Relaxed structures from a DFT study of W on Ta's site at the coherent twin boundary on (112) in Ta (Im-3m)

They can include metastable forms and reference structures, such as a clean host or a free molecule. Learned potentials proposed many of the starting structures, and made any amorphous part.

A guest at one site (Ta155W), relaxed in r2SCAN with the slip held:
156
Lattice="0 -9.348 0 8.5867 4.674 0 0 0 35.1495" pbc="T T T"
Ta 0.498 -7.011 0.661
Ta 3.36 -7.011 0.658
Ta 0.497 -2.337 0.662
Ta 3.358 -2.337 0.66
Ta 6.223 -2.337 0.659
Ta 6.222 2.337 0.66
Ta 2.41 -4.673 2.013
Ta 5.273 -4.672 2.007
Ta 8.134 -4.673 2.011
Ta 2.41 -0.001 2.013
Ta 5.273 -0.002 2.007
Ta 8.134 -0.001 2.011
Ta 1.454 -7.011 3.36
Ta 1.455 -2.337 3.364
Ta 4.315 -2.337 3.36
Ta 7.179 -2.337 3.367
Ta 4.314 2.337 3.355
Ta 7.181 2.337 3.361
Ta 0.495 -4.675 4.716
Ta 3.358 -4.672 4.712
Ta 6.217 -4.671 4.707
Ta 0.495 0.001 4.716
Ta 3.358 -0.002 4.712
Ta 6.217 -0.003 4.707
Ta 2.393 -7.011 6.046
Ta 2.388 -2.337 6.08
Ta 5.254 -2.337 6.067
Ta 8.122 -2.337 6.087
Ta 5.25 2.337 6.058
Ta 8.118 2.337 6.069
Ta 1.423 -4.697 7.385
Ta 4.294 -4.681 7.371
Ta 7.155 -4.691 7.359
Ta 1.423 0.023 7.385
Ta 4.294 0.007 7.371
Ta 7.155 0.017 7.359
W 0.572 -7.011 8.75
Ta 3.372 -7.011 8.755
Ta 0.582 -2.337 8.776
Ta 3.469 -2.337 8.777
Ta 6.375 -2.337 8.769
Ta 6.282 2.337 8.77
Ta 2.007 -4.673 10.122
Ta 4.875 -4.677 10.11
Ta 7.746 -4.675 10.1
Ta 2.007 -0.001 10.122
Ta 4.875 0.003 10.11
Ta 7.746 0.001 10.1
Ta 0.013 -7.011 11.48
Ta 2.864 -7.011 11.521
Ta 0.004 -2.337 11.515
Ta 2.872 -2.337 11.513
Ta 5.737 -2.337 11.509
Ta 5.725 2.337 11.524
Ta 0.956 -4.675 12.816
Ta 3.821 -4.673 12.821
Ta 6.685 -4.671 12.818
Ta 0.956 0.001 12.816
Ta 3.821 -0.001 12.821
Ta 6.685 -0.003 12.818
Ta 1.924 -7.011 14.171
Ta 1.93 -2.337 14.173
Ta 4.792 -2.337 14.176
Ta 7.654 -2.337 14.165
Ta 4.785 2.337 14.179
Ta 7.651 2.337 14.172
Ta 0.022 -4.675 15.523
Ta 2.885 -4.674 15.524
Ta 5.748 -4.674 15.525
Ta 0.022 0.001 15.523
Ta 2.885 0 15.524
Ta 5.748 0 15.525
Ta 0.976 -7.011 16.872
Ta 3.84 -7.011 16.877
Ta 0.978 -2.337 16.871
Ta 3.839 -2.337 16.876
Ta 6.701 -2.337 16.875
Ta 6.703 2.337 16.873
Ta 1.927 -4.674 18.224
Ta 4.789 -4.674 18.226
Ta 7.652 -4.674 18.224
Ta 1.927 0 18.224
Ta 4.789 0 18.226
Ta 7.652 0 18.224
Ta 0.013 -7.011 19.575
Ta 2.876 -7.011 19.577
Ta 0.014 -2.337 19.574
Ta 2.875 -2.337 19.577
Ta 5.737 -2.337 19.576
Ta 5.739 2.337 19.576
Ta 0.969 -4.674 20.925
Ta 3.831 -4.674 20.926
Ta 6.693 -4.674 20.926
Ta 0.969 0 20.925
Ta 3.831 0 20.926
Ta 6.693 0 20.926
Ta 1.928 -7.011 22.276
Ta 1.927 -2.337 22.276
Ta 4.79 -2.337 22.277
Ta 7.653 -2.337 22.276
Ta 4.79 2.337 22.277
Ta 7.652 2.337 22.276
Ta 0.032 -4.674 23.631
Ta 2.894 -4.674 23.631
Ta 5.756 -4.674 23.632
Ta 0.032 0 23.631
Ta 2.894 0 23.631
Ta 5.756 0 23.632
Ta 0.982 -7.011 24.939
Ta 3.845 -7.011 24.939
Ta 0.983 -2.337 24.939
Ta 3.845 -2.337 24.939
Ta 6.707 -2.337 24.938
Ta 6.707 2.337 24.939
Ta 1.838 -4.674 26.342
Ta 4.701 -4.674 26.343
Ta 7.563 -4.674 26.342
Ta 1.838 0 26.342
Ta 4.701 0 26.343
Ta 7.563 0 26.342
Ta 0.408 -7.011 27.692
Ta 3.27 -7.011 27.692
Ta 0.408 -2.337 27.692
Ta 3.27 -2.337 27.692
Ta 6.132 -2.337 27.691
Ta 6.132 2.337 27.692
Ta 2.415 -4.674 29.095
Ta 5.277 -4.674 29.095
Ta 8.14 -4.674 29.095
Ta 2.415 0 29.095
Ta 5.277 0 29.095
Ta 8.14 0 29.095
Ta 1.464 -7.011 30.404
Ta 1.464 -2.337 30.403
Ta 4.326 -2.337 30.402
Ta 7.189 -2.337 30.403
Ta 4.326 2.337 30.403
Ta 7.188 2.337 30.403
Ta 0.498 -4.674 31.758
Ta 3.36 -4.674 31.758
Ta 6.223 -4.674 31.758
Ta 0.498 0 31.758
Ta 3.36 0 31.758
Ta 6.223 0 31.758
Ta 2.402 -7.011 33.109
Ta 2.401 -2.337 33.109
Ta 5.264 -2.337 33.108
Ta 8.126 -2.337 33.109
Ta 5.264 2.337 33.108
Ta 8.126 2.337 33.11
Ta 1.446 -4.674 34.459
Ta 4.309 -4.673 34.457
Ta 7.17 -4.674 34.459
Ta 1.446 0 34.459
Ta 4.309 -0.001 34.457
Ta 7.17 0 34.459

A guest at one site (Ta155W), relaxed in r2SCAN with the slip held:
156
Lattice="0 -9.348 0 8.5867 4.674 0 0 0 35.1495" pbc="T T T"
Ta 0.497 -7.013 0.662
Ta 3.359 -7.011 0.662
Ta 0.497 -2.335 0.662
Ta 3.359 -2.337 0.662
Ta 6.223 -2.338 0.659
Ta 6.223 2.338 0.659
Ta 2.411 -4.674 2.016
Ta 5.271 -4.674 2.015
Ta 8.134 -4.674 2.02
Ta 2.404 0 2.008
Ta 5.266 0 2.005
Ta 8.136 0 2.011
Ta 1.452 -7.014 3.364
Ta 1.452 -2.334 3.364
Ta 4.315 -2.337 3.363
Ta 7.174 -2.339 3.358
Ta 4.315 2.337 3.363
Ta 7.174 2.339 3.358
Ta 0.494 -4.674 4.707
Ta 3.351 -4.674 4.721
Ta 6.22 -4.674 4.715
Ta 3.359 0 4.688
Ta 6.21 0 4.705
Ta 0.509 0 4.757
Ta 8.098 -2.319 6.049
Ta 8.098 2.319 6.049
Ta 2.373 -7.046 6.079
Ta 2.373 -2.302 6.079
Ta 5.244 -2.333 6.066
Ta 5.244 2.333 6.066
Ta 1.442 -4.674 7.361
Ta 4.305 -4.674 7.366
Ta 7.209 -4.674 7.367
W 1.428 0 7.373
Ta 4.246 0 7.375
Ta 7.155 0 7.363
Ta 0.59 -7.034 8.734
Ta 0.59 -2.314 8.734
Ta 3.454 -7.006 8.778
Ta 3.454 -2.342 8.778
Ta 6.314 -2.334 8.766
Ta 6.314 2.334 8.766
Ta 2.016 -4.674 10.108
Ta 4.881 -4.674 10.118
Ta 7.738 -4.674 10.112
Ta 2.029 0 10.073
Ta 4.895 0 10.116
Ta 7.753 0 10.105
Ta 0.011 -7.013 11.506
Ta 2.873 -7.013 11.515
Ta 0.011 -2.335 11.506
Ta 2.873 -2.335 11.515
Ta 5.737 -2.338 11.515
Ta 5.737 2.338 11.515
Ta 0.959 -4.674 12.816
Ta 3.822 -4.674 12.823
Ta 6.687 -4.674 12.821
Ta 0.964 0 12.812
Ta 3.824 0 12.817
Ta 6.687 0 12.822
Ta 1.926 -7.011 14.172
Ta 1.926 -2.336 14.172
Ta 4.789 -2.337 14.176
Ta 7.652 -2.337 14.173
Ta 4.789 2.337 14.176
Ta 7.652 2.337 14.173
Ta 0.021 -4.674 15.523
Ta 2.884 -4.674 15.525
Ta 5.747 -4.674 15.526
Ta 0.023 0 15.523
Ta 2.883 0 15.524
Ta 5.746 0 15.528
Ta 0.976 -7.011 16.873
Ta 3.838 -7.011 16.874
Ta 0.976 -2.337 16.873
Ta 3.838 -2.337 16.874
Ta 6.701 -2.337 16.875
Ta 6.701 2.337 16.875
Ta 1.925 -4.674 18.224
Ta 4.787 -4.674 18.225
Ta 7.65 -4.674 18.225
Ta 1.925 0 18.225
Ta 4.787 0 18.226
Ta 7.65 0 18.225
Ta 0.011 -7.011 19.576
Ta 2.873 -7.011 19.576
Ta 0.011 -2.337 19.576
Ta 2.873 -2.337 19.576
Ta 5.736 -2.337 19.577
Ta 5.736 2.337 19.577
Ta 0.967 -4.674 20.926
Ta 3.829 -4.674 20.926
Ta 6.691 -4.674 20.927
Ta 0.966 0 20.926
Ta 3.829 0 20.926
Ta 6.691 0 20.926
Ta 1.925 -7.011 22.277
Ta 1.925 -2.337 22.277
Ta 4.788 -2.337 22.277
Ta 7.65 -2.337 22.277
Ta 4.788 2.337 22.277
Ta 7.65 2.337 22.277
Ta 0.029 -4.674 23.632
Ta 2.891 -4.674 23.632
Ta 5.753 -4.674 23.632
Ta 0.029 0 23.632
Ta 2.891 0 23.632
Ta 5.754 0 23.632
Ta 0.981 -7.011 24.939
Ta 3.843 -7.011 24.94
Ta 0.981 -2.337 24.939
Ta 3.843 -2.337 24.94
Ta 6.705 -2.337 24.94
Ta 6.705 2.337 24.94
Ta 1.837 -4.674 26.343
Ta 4.699 -4.674 26.344
Ta 7.562 -4.674 26.344
Ta 1.837 0 26.343
Ta 4.699 0 26.344
Ta 7.562 0 26.343
Ta 0.408 -7.011 27.693
Ta 3.27 -7.011 27.692
Ta 0.408 -2.337 27.693
Ta 3.27 -2.337 27.692
Ta 6.132 -2.337 27.693
Ta 6.132 2.337 27.693
Ta 2.415 -4.674 29.096
Ta 5.278 -4.674 29.096
Ta 8.14 -4.674 29.095
Ta 2.415 0 29.097
Ta 5.277 0 29.096
Ta 8.139 0 29.096
Ta 1.464 -7.011 30.404
Ta 1.464 -2.337 30.404
Ta 4.327 -2.337 30.403
Ta 7.189 -2.337 30.404
Ta 4.327 2.337 30.403
Ta 7.189 2.337 30.404
Ta 0.5 -4.674 31.76
Ta 3.362 -4.674 31.759
Ta 6.223 -4.674 31.759
Ta 0.5 0 31.758
Ta 3.362 0 31.758
Ta 6.224 0 31.759
Ta 2.402 -7.011 33.11
Ta 2.402 -2.337 33.11
Ta 5.264 -2.338 33.108
Ta 8.126 -2.337 33.11
Ta 5.264 2.338 33.108
Ta 8.126 2.337 33.11
Ta 1.448 -4.674 34.462
Ta 4.309 -4.674 34.461
Ta 7.172 -4.674 34.459
Ta 1.446 0 34.46
Ta 4.309 0 34.456
Ta 7.172 0 34.461

A guest at one site (Ta155W), relaxed in r2SCAN with the slip held:
156
Lattice="0 -9.348 0 8.5867 4.674 0 0 0 35.1495" pbc="T T T"
Ta 0.498 -7.011 0.672
Ta 3.355 -7.011 0.66
Ta 0.497 -2.337 0.662
Ta 3.359 -2.337 0.665
Ta 6.221 -2.337 0.663
Ta 6.217 2.337 0.656
Ta 2.408 -4.677 2.018
Ta 5.27 -4.674 2.012
Ta 8.13 -4.671 2.008
Ta 2.408 0.003 2.018
Ta 5.27 0 2.012
Ta 8.13 -0.003 2.008
Ta 4.321 2.337 3.339
Ta 1.467 -7.011 3.405
Ta 1.453 -2.337 3.36
Ta 4.309 -2.337 3.369
Ta 7.179 -2.337 3.362
Ta 7.175 2.337 3.356
Ta 0.481 -4.657 4.698
Ta 3.341 -4.707 4.728
Ta 6.211 -4.674 4.707
Ta 0.481 -0.017 4.698
Ta 3.341 0.033 4.728
Ta 6.211 0 4.707
W 2.39 -7.011 6.05
Ta 2.391 -2.337 6.059
Ta 5.263 -2.337 6.057
Ta 8.161 -2.337 6.055
Ta 5.212 2.337 6.055
Ta 8.107 2.337 6.061
Ta 1.456 -4.706 7.342
Ta 1.456 0.032 7.342
Ta 4.316 -4.658 7.369
Ta 7.171 -4.674 7.362
Ta 4.316 -0.016 7.369
Ta 7.171 0 7.362
Ta 3.421 -7.011 8.715
Ta 0.579 -7.011 8.783
Ta 0.586 -2.337 8.754
Ta 3.443 -2.337 8.763
Ta 6.311 -2.337 8.763
Ta 6.298 2.337 8.757
Ta 2.015 -4.678 10.105
Ta 4.876 -4.676 10.108
Ta 7.74 -4.676 10.111
Ta 2.015 0.004 10.105
Ta 4.876 0.002 10.108
Ta 7.74 0.002 10.111
Ta 0.006 -7.011 11.52
Ta 2.869 -7.011 11.503
Ta 0.009 -2.337 11.507
Ta 2.871 -2.337 11.513
Ta 5.73 -2.337 11.516
Ta 5.735 2.337 11.511
Ta 0.961 -4.674 12.82
Ta 3.821 -4.675 12.819
Ta 6.683 -4.675 12.821
Ta 0.961 0 12.82
Ta 3.821 0.001 12.819
Ta 6.683 0.001 12.821
Ta 1.927 -7.011 14.173
Ta 1.925 -2.337 14.174
Ta 4.787 -2.337 14.175
Ta 7.649 -2.337 14.177
Ta 4.788 2.337 14.173
Ta 7.651 2.337 14.174
Ta 0.022 -4.674 15.526
Ta 2.884 -4.674 15.525
Ta 5.746 -4.675 15.525
Ta 0.022 0 15.526
Ta 2.884 0 15.525
Ta 5.746 0.001 15.525
Ta 0.977 -7.011 16.875
Ta 3.84 -7.011 16.875
Ta 0.978 -2.337 16.875
Ta 3.84 -2.337 16.875
Ta 6.702 -2.337 16.875
Ta 6.702 2.337 16.876
Ta 1.926 -4.674 18.226
Ta 4.789 -4.674 18.226
Ta 7.651 -4.674 18.226
Ta 1.926 0 18.226
Ta 4.789 0 18.226
Ta 7.651 0 18.226
Ta 0.013 -7.011 19.577
Ta 2.876 -7.011 19.577
Ta 0.014 -2.337 19.577
Ta 2.876 -2.337 19.577
Ta 5.738 -2.337 19.577
Ta 5.738 2.337 19.578
Ta 0.969 -4.674 20.927
Ta 3.831 -4.674 20.927
Ta 6.694 -4.674 20.927
Ta 0.969 0 20.927
Ta 3.831 0 20.927
Ta 6.694 0 20.927
Ta 1.928 -7.011 22.278
Ta 1.928 -2.337 22.278
Ta 4.79 -2.337 22.278
Ta 7.653 -2.337 22.278
Ta 4.79 2.337 22.278
Ta 7.652 2.337 22.278
Ta 0.031 -4.674 23.633
Ta 2.894 -4.674 23.633
Ta 5.756 -4.674 23.633
Ta 0.031 0 23.633
Ta 2.894 0 23.633
Ta 5.756 0 23.633
Ta 0.983 -7.011 24.941
Ta 3.845 -7.011 24.941
Ta 0.983 -2.337 24.941
Ta 3.845 -2.337 24.94
Ta 6.707 -2.337 24.94
Ta 6.707 2.337 24.941
Ta 1.838 -4.674 26.345
Ta 4.7 -4.674 26.344
Ta 7.562 -4.674 26.344
Ta 1.838 0 26.345
Ta 4.7 0 26.344
Ta 7.562 0 26.344
Ta 0.407 -7.011 27.693
Ta 3.269 -7.011 27.695
Ta 0.407 -2.337 27.694
Ta 3.269 -2.337 27.693
Ta 6.131 -2.337 27.693
Ta 6.132 2.337 27.693
Ta 2.414 -4.674 29.098
Ta 5.276 -4.674 29.097
Ta 8.139 -4.674 29.097
Ta 2.414 0 29.098
Ta 5.276 0 29.097
Ta 8.139 0 29.097
Ta 1.463 -7.011 30.405
Ta 1.463 -2.337 30.406
Ta 4.325 -2.337 30.405
Ta 7.187 -2.337 30.405
Ta 4.325 2.337 30.405
Ta 7.188 2.337 30.405
Ta 0.497 -4.674 31.761
Ta 3.359 -4.674 31.761
Ta 6.222 -4.673 31.759
Ta 0.497 0 31.761
Ta 3.359 0 31.761
Ta 6.222 -0.001 31.759
Ta 2.4 -7.011 33.111
Ta 2.401 -2.337 33.113
Ta 5.262 -2.337 33.111
Ta 8.125 -2.337 33.11
Ta 5.263 2.337 33.106
Ta 8.126 2.337 33.111
Ta 1.445 -4.676 34.462
Ta 4.308 -4.674 34.461
Ta 7.171 -4.673 34.457
Ta 1.445 0.002 34.462
Ta 4.308 0 34.461
Ta 7.171 -0.001 34.457

A guest at one site (Ta155W), relaxed in r2SCAN with the slip held:
156
Lattice="0 -9.348 0 8.5867 4.674 0 0 0 35.1495" pbc="T T T"
Ta 0.479 -6.992 0.648
Ta 0.479 -2.356 0.648
Ta 3.341 -7.048 0.68
Ta 3.341 -2.3 0.68
Ta 6.21 -2.338 0.659
Ta 6.21 2.338 0.659
Ta 2.407 -4.674 2.004
Ta 5.278 -4.674 2.003
Ta 8.181 -4.674 2.007
W 2.405 0 2.002
Ta 5.22 0 2.004
Ta 8.124 0 2.006
Ta 1.47 -7.048 3.328
Ta 1.47 -2.3 3.328
Ta 7.187 -2.335 3.35
Ta 7.187 2.335 3.35
Ta 4.332 -2.356 3.36
Ta 4.332 2.356 3.36
Ta 0.501 -4.674 4.688
Ta 3.356 -4.674 4.698
Ta 6.223 -4.674 4.7
Ta 0.491 0 4.72
Ta 3.347 0 4.651
Ta 6.22 0 4.695
Ta 2.394 -7.015 6.045
Ta 2.394 -2.333 6.045
Ta 5.257 -2.334 6.052
Ta 8.117 -2.337 6.05
Ta 5.257 2.334 6.052
Ta 8.117 2.337 6.05
Ta 1.441 -4.674 7.354
Ta 4.301 -4.674 7.357
Ta 7.17 -4.674 7.363
Ta 1.445 0 7.359
Ta 4.302 0 7.351
Ta 7.166 0 7.357
Ta 0.585 -7.011 8.759
Ta 3.447 -7.012 8.76
Ta 0.585 -2.337 8.759
Ta 3.447 -2.336 8.76
Ta 6.308 -2.335 8.764
Ta 6.308 2.335 8.764
Ta 2.017 -4.674 10.109
Ta 4.878 -4.674 10.11
Ta 7.739 -4.674 10.113
Ta 2.015 0 10.109
Ta 4.879 0 10.112
Ta 7.741 0 10.11
Ta 0.009 -7.01 11.514
Ta 2.871 -7.011 11.513
Ta 0.009 -2.338 11.514
Ta 2.871 -2.337 11.513
Ta 5.733 -2.337 11.515
Ta 5.733 2.337 11.515
Ta 0.96 -4.674 12.822
Ta 3.822 -4.674 12.821
Ta 6.685 -4.674 12.822
Ta 0.961 0 12.822
Ta 3.822 0 12.822
Ta 6.685 0 12.822
Ta 1.926 -7.011 14.177
Ta 1.926 -2.337 14.177
Ta 4.788 -2.337 14.177
Ta 7.65 -2.337 14.177
Ta 4.788 2.337 14.177
Ta 7.65 2.337 14.177
Ta 0.022 -4.674 15.528
Ta 2.884 -4.674 15.528
Ta 5.747 -4.674 15.528
Ta 0.022 0 15.528
Ta 2.884 0 15.528
Ta 5.747 0 15.528
Ta 0.978 -7.011 16.878
Ta 3.839 -7.011 16.877
Ta 0.978 -2.337 16.878
Ta 3.839 -2.337 16.877
Ta 6.702 -2.337 16.878
Ta 6.702 2.337 16.878
Ta 1.926 -4.674 18.229
Ta 4.789 -4.674 18.228
Ta 7.651 -4.674 18.229
Ta 1.926 0 18.229
Ta 4.789 0 18.229
Ta 7.651 0 18.229
Ta 0.013 -7.011 19.58
Ta 2.875 -7.011 19.58
Ta 0.013 -2.337 19.58
Ta 2.875 -2.337 19.58
Ta 5.738 -2.337 19.58
Ta 5.738 2.337 19.58
Ta 0.969 -4.674 20.93
Ta 3.831 -4.674 20.93
Ta 6.693 -4.674 20.93
Ta 0.969 0 20.93
Ta 3.831 0 20.93
Ta 6.693 0 20.93
Ta 1.927 -7.011 22.281
Ta 1.927 -2.337 22.281
Ta 4.79 -2.337 22.28
Ta 7.652 -2.337 22.28
Ta 4.79 2.337 22.28
Ta 7.652 2.337 22.28
Ta 0.031 -4.674 23.636
Ta 2.893 -4.674 23.636
Ta 5.755 -4.674 23.635
Ta 0.031 0 23.635
Ta 2.893 0 23.636
Ta 5.755 0 23.635
Ta 0.982 -7.011 24.944
Ta 3.844 -7.011 24.943
Ta 0.982 -2.337 24.944
Ta 3.844 -2.337 24.943
Ta 6.707 -2.337 24.943
Ta 6.707 2.337 24.943
Ta 1.837 -4.674 26.348
Ta 4.699 -4.674 26.347
Ta 7.56 -4.674 26.347
Ta 1.837 0 26.348
Ta 4.699 0 26.346
Ta 7.561 0 26.347
Ta 0.406 -7.012 27.697
Ta 3.267 -7.01 27.697
Ta 0.406 -2.336 27.697
Ta 3.267 -2.338 27.697
Ta 6.13 -2.338 27.695
Ta 6.13 2.338 27.695
Ta 2.413 -4.674 29.102
Ta 5.274 -4.674 29.1
Ta 8.139 -4.674 29.1
Ta 2.412 0 29.101
Ta 5.275 0 29.096
Ta 8.137 0 29.101
Ta 1.461 -7.013 30.409
Ta 1.461 -2.335 30.409
Ta 4.324 -2.338 30.408
Ta 7.187 -2.338 30.404
Ta 4.324 2.338 30.408
Ta 7.187 2.338 30.404
Ta 0.497 -4.674 31.762
Ta 3.359 -4.674 31.765
Ta 6.221 -4.674 31.764
Ta 0.498 0 31.773
Ta 3.355 0 31.759
Ta 6.217 0 31.756
Ta 2.398 -7.013 33.118
Ta 2.398 -2.335 33.118
Ta 5.261 -2.336 33.112
Ta 8.12 -2.34 33.108
Ta 5.261 2.336 33.112
Ta 8.12 2.34 33.108
Ta 4.312 0 34.438
Ta 1.444 -4.674 34.46
Ta 4.3 -4.674 34.469
Ta 7.171 -4.674 34.463
Ta 1.458 0 34.506
Ta 7.166 0 34.457

A guest at one site (Ta155W), relaxed in r2SCAN with the slip held:
156
Lattice="0 -9.348 0 8.5867 4.674 0 0 0 35.1495" pbc="T T T"
W 0.495 -7.011 0.655
Ta 3.31 -7.011 0.652
Ta 0.495 -2.337 0.655
Ta 3.367 -2.337 0.653
Ta 6.267 -2.337 0.658
Ta 6.211 2.337 0.656
Ta 2.424 -4.655 2.01
Ta 5.28 -4.675 2
Ta 8.15 -4.636 1.981
Ta 2.424 -0.019 2.01
Ta 5.28 0.001 2
Ta 8.15 -0.038 1.981
Ta 1.439 -7.011 3.303
Ta 1.451 -2.337 3.349
Ta 4.312 2.337 3.345
Ta 7.182 2.337 3.338
Ta 4.317 -2.337 3.35
Ta 7.171 -2.337 3.371
Ta 0.495 -4.676 4.691
Ta 3.359 -4.677 4.7
Ta 6.219 -4.674 4.697
Ta 0.495 0.002 4.691
Ta 3.359 0.003 4.7
Ta 6.219 0 4.697
Ta 2.389 -7.011 6.042
Ta 8.115 2.337 6.047
Ta 2.39 -2.337 6.05
Ta 5.257 -2.337 6.057
Ta 8.119 -2.337 6.053
Ta 5.252 2.337 6.05
Ta 1.439 -4.675 7.357
Ta 4.3 -4.675 7.362
Ta 7.164 -4.674 7.357
Ta 1.439 0.001 7.357
Ta 4.3 0.001 7.362
Ta 7.164 0 7.357
Ta 0.584 -7.011 8.762
Ta 3.445 -7.011 8.762
Ta 0.583 -2.337 8.76
Ta 3.445 -2.337 8.761
Ta 6.308 -2.337 8.766
Ta 6.308 2.337 8.762
Ta 2.015 -4.675 10.111
Ta 4.876 -4.675 10.112
Ta 7.739 -4.674 10.111
Ta 2.015 0.001 10.111
Ta 4.876 0.001 10.112
Ta 7.739 0 10.111
Ta 0.008 -7.011 11.515
Ta 2.87 -7.011 11.515
Ta 0.008 -2.337 11.514
Ta 2.87 -2.337 11.515
Ta 5.732 -2.337 11.515
Ta 5.732 2.337 11.515
Ta 0.959 -4.674 12.822
Ta 3.821 -4.674 12.823
Ta 6.684 -4.674 12.822
Ta 0.959 0 12.822
Ta 3.821 0 12.823
Ta 6.684 0 12.822
Ta 1.925 -7.011 14.177
Ta 1.925 -2.337 14.177
Ta 4.787 -2.337 14.178
Ta 7.649 -2.337 14.177
Ta 4.787 2.337 14.178
Ta 7.65 2.337 14.177
Ta 0.022 -4.674 15.528
Ta 2.884 -4.674 15.528
Ta 5.746 -4.674 15.528
Ta 0.022 0 15.528
Ta 2.884 0 15.528
Ta 5.746 0 15.528
Ta 0.977 -7.011 16.878
Ta 3.839 -7.011 16.878
Ta 0.977 -2.337 16.878
Ta 3.839 -2.337 16.878
Ta 6.702 -2.337 16.878
Ta 6.702 2.337 16.878
Ta 1.927 -4.674 18.229
Ta 4.789 -4.674 18.229
Ta 7.651 -4.674 18.229
Ta 1.927 0 18.229
Ta 4.789 0 18.229
Ta 7.651 0 18.229
Ta 0.014 -7.011 19.58
Ta 2.876 -7.011 19.581
Ta 0.014 -2.337 19.581
Ta 2.876 -2.337 19.581
Ta 5.738 -2.337 19.581
Ta 5.738 2.337 19.581
Ta 0.969 -4.674 20.93
Ta 3.832 -4.674 20.93
Ta 6.694 -4.674 20.93
Ta 0.969 0 20.93
Ta 3.832 0 20.93
Ta 6.694 0 20.93
Ta 1.928 -7.011 22.281
Ta 1.928 -2.337 22.281
Ta 4.79 -2.337 22.281
Ta 7.653 -2.337 22.281
Ta 4.79 2.337 22.281
Ta 7.653 2.337 22.281
Ta 0.032 -4.674 23.636
Ta 2.894 -4.674 23.636
Ta 5.757 -4.674 23.636
Ta 0.032 0 23.636
Ta 2.894 0 23.636
Ta 5.757 0 23.636
Ta 0.983 -7.011 24.944
Ta 3.845 -7.011 24.944
Ta 0.983 -2.337 24.945
Ta 3.845 -2.337 24.944
Ta 6.707 -2.337 24.944
Ta 6.707 2.337 24.944
Ta 1.839 -4.674 26.348
Ta 4.701 -4.673 26.347
Ta 7.563 -4.673 26.348
Ta 1.839 0 26.348
Ta 4.701 -0.001 26.347
Ta 7.563 -0.001 26.348
Ta 0.407 -7.011 27.697
Ta 3.27 -7.011 27.693
Ta 0.408 -2.337 27.699
Ta 3.269 -2.337 27.697
Ta 6.133 -2.337 27.697
Ta 6.133 2.337 27.697
Ta 2.413 -4.674 29.102
Ta 5.277 -4.673 29.097
Ta 8.138 -4.673 29.102
Ta 2.413 0 29.102
Ta 5.277 -0.001 29.097
Ta 8.138 -0.001 29.102
Ta 1.459 -7.011 30.406
Ta 1.463 -2.337 30.412
Ta 4.325 -2.337 30.408
Ta 7.188 -2.337 30.416
Ta 4.32 2.337 30.402
Ta 7.188 2.337 30.409
Ta 0.496 -4.676 31.768
Ta 3.358 -4.674 31.762
Ta 6.219 -4.671 31.759
Ta 0.496 0.002 31.768
Ta 3.358 0 31.762
Ta 6.219 -0.003 31.759
Ta 2.407 -7.011 33.088
Ta 2.395 -2.337 33.121
Ta 5.265 -2.337 33.113
Ta 5.26 2.337 33.109
Ta 8.126 2.337 33.11
Ta 8.138 -2.337 33.155
Ta 7.154 -4.693 34.449
Ta 7.154 0.019 34.449
Ta 1.428 -4.712 34.478
Ta 4.298 -4.673 34.459
Ta 1.428 0.038 34.478
Ta 4.298 -0.001 34.459
